Relaxed structures: Fm-3m Ag(100) on P63/mmc YSF(0001)

10 cells of Ag(100) on 6 of YSF(0001), with [001] along [2-1-10]; the film is strained by +2.5% and −1.4% in the plane and −0.6% along its normal. The learned potential PET-MAD placed the film on the substrate, for up to three pairs of terminations. DFT then relaxed up to 6 Å on each side of the interface, with the rest of the substrate held and the rest of the film rigid, and the same atoms of each slab alone.

The interface (Ag60F36S36Y36), relaxed in r2SCAN+rVV10:
168
Lattice="-4.0266 6.9743 0 -10.0666 -3.4872 0 0 0 51.2" pbc="T T F"
F -6.25 -1.019 6.752
F -8.297 0.143 6.824
F -0.243 0.143 6.824
F -12.29 2.468 6.752
F -4.237 2.468 6.752
F -6.283 3.63 6.824
Y -8.291 -2.196 7.126
Y -6.278 1.291 7.126
Y -4.265 4.778 7.126
S -8.064 -2.318 9.636
S -6.051 1.169 9.636
S -4.038 4.656 9.636
S -10.04 1.145 9.695
S -1.987 1.145 9.695
S -8.027 4.632 9.695
Y -12.024 -0.036 11.069
Y -3.971 -0.036 11.069
Y -10.011 3.451 11.069
Y -8.106 0.03 11.152
Y -0.053 0.03 11.152
Y -6.093 3.517 11.152
S -10.067 -1.162 12.555
S -6.04 -1.162 12.555
S -12.08 2.325 12.555
S -8.053 2.325 12.555
S -4.027 2.325 12.555
S -6.04 5.812 12.555
F -8.053 -2.325 15.289
Y -10.067 -1.162 15.289
Y -6.04 -1.162 15.289
F -8.053 0 15.289
F -4.027 0 15.289
F 0 0 15.289
F -10.067 1.162 15.289
F -6.04 1.162 15.289
F -2.013 1.162 15.289
Y -12.08 2.325 15.289
Y -8.053 2.325 15.289
Y -4.027 2.325 15.289
F -10.067 3.487 15.289
F -6.04 3.487 15.289
F -2.013 3.487 15.289
F -8.053 4.65 15.289
F -4.027 4.65 15.289
Y -6.04 5.812 15.289
S -10.067 -1.162 18.024
S -6.04 -1.162 18.024
S -12.08 2.325 18.024
S -8.053 2.325 18.024
S -4.027 2.325 18.024
S -6.04 5.812 18.024
Y -8.053 0 19.466
Y -4.027 0 19.466
Y 0 0 19.466
Y -10.067 3.487 19.466
Y -6.04 3.487 19.466
Y -2.013 3.487 19.466
S -8.053 -2.325 20.909
S -10.067 1.162 20.909
S -6.04 1.162 20.909
S -2.013 1.162 20.909
S -8.053 4.65 20.909
S -4.027 4.65 20.909
Y -8.053 -2.325 23.643
F -10.067 -1.162 23.643
F -6.04 -1.162 23.643
F -8.053 0 23.643
F -4.027 0 23.643
F 0 0 23.643
Y -10.067 1.162 23.643
Y -6.04 1.162 23.643
Y -2.013 1.162 23.643
F -12.08 2.325 23.643
F -8.053 2.325 23.643
F -4.027 2.325 23.643
F -10.067 3.487 23.643
F -6.04 3.487 23.643
F -2.013 3.487 23.643
Y -8.053 4.65 23.643
Y -4.027 4.65 23.643
F -6.04 5.812 23.643
S -7.995 -2.368 26.367
S -5.981 1.125 26.36
S -10.14 1.204 26.408
S -2.08 1.196 26.406
S -3.973 4.611 26.363
S -8.128 4.678 26.409
Y -8.077 0.01 27.714
Y -0.023 0.004 27.729
Y -6.066 3.493 27.725
Y -12.073 -0.009 27.927
Y -4.013 -0.016 27.922
Y -10.059 3.473 27.948
S -10.004 -1.201 29.247
S -6.146 -1.098 29.343
S -7.984 2.275 29.253
S -4.126 2.373 29.347
S -5.975 5.763 29.257
S -12.193 2.372 29.359
Y -8.267 -2.197 31.235
Y -6.182 1.231 31.195
Y -4.206 4.745 31.238
F -7.809 -0.118 31.745
F -13.867 3.344 31.738
F -5.795 3.317 31.73
F -4.595 0.294 32.043
F -10.663 3.859 32.005
F -2.617 3.8 32.086
Ag -3.569 -0.465 34.279
Ag -9.202 0.947 34.345
Ag -12.024 1.666 34.337
Ag -2.75 2.332 34.299
Ag -8.41 3.72 34.341
Ag -9.983 -1.833 34.353
Ag -6.41 0.291 34.422
Ag -5.607 3.061 34.389
Ag -11.23 4.466 34.395
Ag -4.797 5.829 34.377
Ag -5.368 -1.494 36.343
Ag -11.029 -0.088 36.328
Ag -1.779 0.63 36.326
Ag -4.555 1.302 36.329
Ag -10.22 2.682 36.342
Ag -3.763 4.082 36.33
Ag -6.614 4.824 36.344
Ag -8.208 -0.798 36.37
Ag -7.41 2.017 36.363
Ag -13.033 3.383 36.352
Ag -10.025 -1.838 38.348
Ag -6.384 0.265 38.345
Ag -5.586 3.053 38.336
Ag -4.787 5.838 38.337
Ag -3.576 -0.435 38.366
Ag -9.211 0.954 38.355
Ag -12.032 1.649 38.357
Ag -2.771 2.351 38.36
Ag -8.406 3.747 38.361
Ag -11.216 4.444 38.359
Ag -5.386 -1.484 40.389
Ag -8.205 -0.787 40.389
Ag -11.024 -0.089 40.389
Ag -1.762 0.608 40.389
Ag -4.581 1.305 40.389
Ag -7.4 2.003 40.389
Ag -10.219 2.7 40.389
Ag -13.037 3.398 40.389
Ag -3.776 4.095 40.389
Ag -6.595 4.793 40.389
Ag -10.021 -1.835 42.424
Ag -3.579 -0.44 42.424
Ag -6.397 0.258 42.424
Ag -9.216 0.955 42.424
Ag -12.035 1.652 42.424
Ag -2.773 2.35 42.424
Ag -5.592 3.047 42.424
Ag -8.411 3.745 42.424
Ag -11.229 4.442 42.424
Ag -4.787 5.837 42.424
Ag -5.391 -1.484 44.417
Ag -8.209 -0.787 44.417
Ag -11.028 -0.09 44.417
Ag -1.767 0.608 44.417
Ag -4.585 1.305 44.417
Ag -7.404 2.003 44.417
Ag -10.223 2.7 44.417
Ag -13.041 3.398 44.417
Ag -3.78 4.095 44.417
Ag -6.599 4.793 44.417

The strained slab of Fm-3m Ag(100) alone (Ag60), relaxed in r2SCAN+rVV10:
60
Lattice="-4.0266 6.9743 0 -10.0666 -3.4872 0 0 0 24" pbc="T T F"
Ag -10.017 -1.831 6.976
Ag -3.574 -0.436 6.976
Ag -6.393 0.262 6.976
Ag -9.212 0.959 6.976
Ag -12.03 1.656 6.976
Ag -2.769 2.354 6.976
Ag -5.588 3.051 6.976
Ag -8.406 3.749 6.976
Ag -11.225 4.446 6.976
Ag -4.782 5.841 6.976
Ag -5.386 -1.482 8.964
Ag -8.205 -0.785 8.964
Ag -11.023 -0.087 8.964
Ag -1.762 0.61 8.964
Ag -4.581 1.307 8.964
Ag -7.399 2.005 8.964
Ag -10.218 2.702 8.964
Ag -13.037 3.4 8.964
Ag -3.776 4.097 8.964
Ag -6.594 4.795 8.964
Ag -10.016 -1.831 10.973
Ag -3.573 -0.437 10.973
Ag -6.392 0.261 10.973
Ag -9.211 0.958 10.973
Ag -12.029 1.656 10.973
Ag -2.768 2.353 10.973
Ag -5.587 3.051 10.973
Ag -8.405 3.748 10.973
Ag -11.224 4.446 10.973
Ag -4.781 5.84 10.973
Ag -5.384 -1.483 13.012
Ag -8.203 -0.785 13.012
Ag -11.022 -0.088 13.012
Ag -1.76 0.609 13.012
Ag -4.579 1.307 13.012
Ag -7.398 2.004 13.012
Ag -10.217 2.702 13.012
Ag -13.035 3.399 13.012
Ag -3.774 4.097 13.012
Ag -6.593 4.794 13.012
Ag -10.019 -1.833 15.047
Ag -3.577 -0.438 15.047
Ag -6.395 0.259 15.047
Ag -9.214 0.957 15.047
Ag -12.033 1.654 15.047
Ag -2.771 2.351 15.047
Ag -5.59 3.049 15.047
Ag -8.409 3.746 15.047
Ag -11.227 4.444 15.047
Ag -4.785 5.839 15.047
Ag -5.389 -1.483 17.041
Ag -8.207 -0.785 17.041
Ag -11.026 -0.088 17.041
Ag -1.765 0.609 17.041
Ag -4.583 1.307 17.041
Ag -7.402 2.004 17.041
Ag -10.221 2.702 17.041
Ag -13.039 3.399 17.041
Ag -3.778 4.096 17.041
Ag -6.597 4.794 17.041
